Trigonal BaSr2I6 from first principles

BaSr2I6 was built from BaPb2I6 (R-3m; itself a constructed crystal) by replacing Pb by Sr.

Method
We optimised the atoms and lattice with plane-wave r2SCAN+rVV10, keeping the symmetry. We then ran the hybrid HSE06 on the result. For comparison we relaxed it with rVV10.

Computing times, on virtual CPUs of a shared AMD EPYC server
Method | k-points | One run
r2SCAN+rVV10 | 6×6×6 | 1.8 min on 2 CPUs
rVV10 | 6×6×6 | 64 s on 1 CPU
r2SCAN | 6×6×6 | 58 s on 1 CPU
HSE06 | 3×3×3 | 52 s on 2 CPUs
HISS | 3×3×3 | 63 s on 2 CPUs
One run is the wall time to compute the 9-atom cell from scratch, at fixed geometry with those k-points, plus any analysis of its bands, orbitals and charges, which differs between methods.

Spin-orbit coupling is left out of the properties listed below, though the crystal holds I. The formation energy's elemental references include the I2 molecule.

Properties
Property | r2SCAN+rVV10 | HSE06 | rVV10
Band gap (eV) | 3.78 | 4.35 | 3.14
Formation energy (eV/atom) | −2.217 | n/a | −2.067
Volume per atom (Å³) | 47.20 | n/a | 46.72
Bulk modulus (GPa) | n/a | n/a | 14
Harmonic-mean electron mass (m_e) | 0.898 | n/a | 0.845
Harmonic-mean hole mass (m_e) | 0.80 | n/a | 0.67

In r2SCAN+rVV10 the gap is indirect; the valence edge is mainly I p; the conduction edge is mainly Ba d.

Stability
At 0 K, r2SCAN+rVV10 finds no imaginary vibration at the zone centre.

Structure
The crystal is trigonal (R-3m). Its primitive cell in POSCAR format:
BaSr2I6
1.0
-4.8659 0 0
2.4329 -4.214 0
2.4329 1.4047 20.7167
I Ba Sr
6 1 2
Direct
0.1681 0.0841 0.2522
0.8319 0.9159 0.7478
0.3866 0.1933 0.5799
0.6134 0.8067 0.4201
0.6044 0.3022 0.9065
0.3956 0.6978 0.0935
0 0 0
0.8907 0.4454 0.3361
0.1093 0.5546 0.6639

Ba has 6 I at 3.41 Å; Sr has 6 I at 3.30 Å.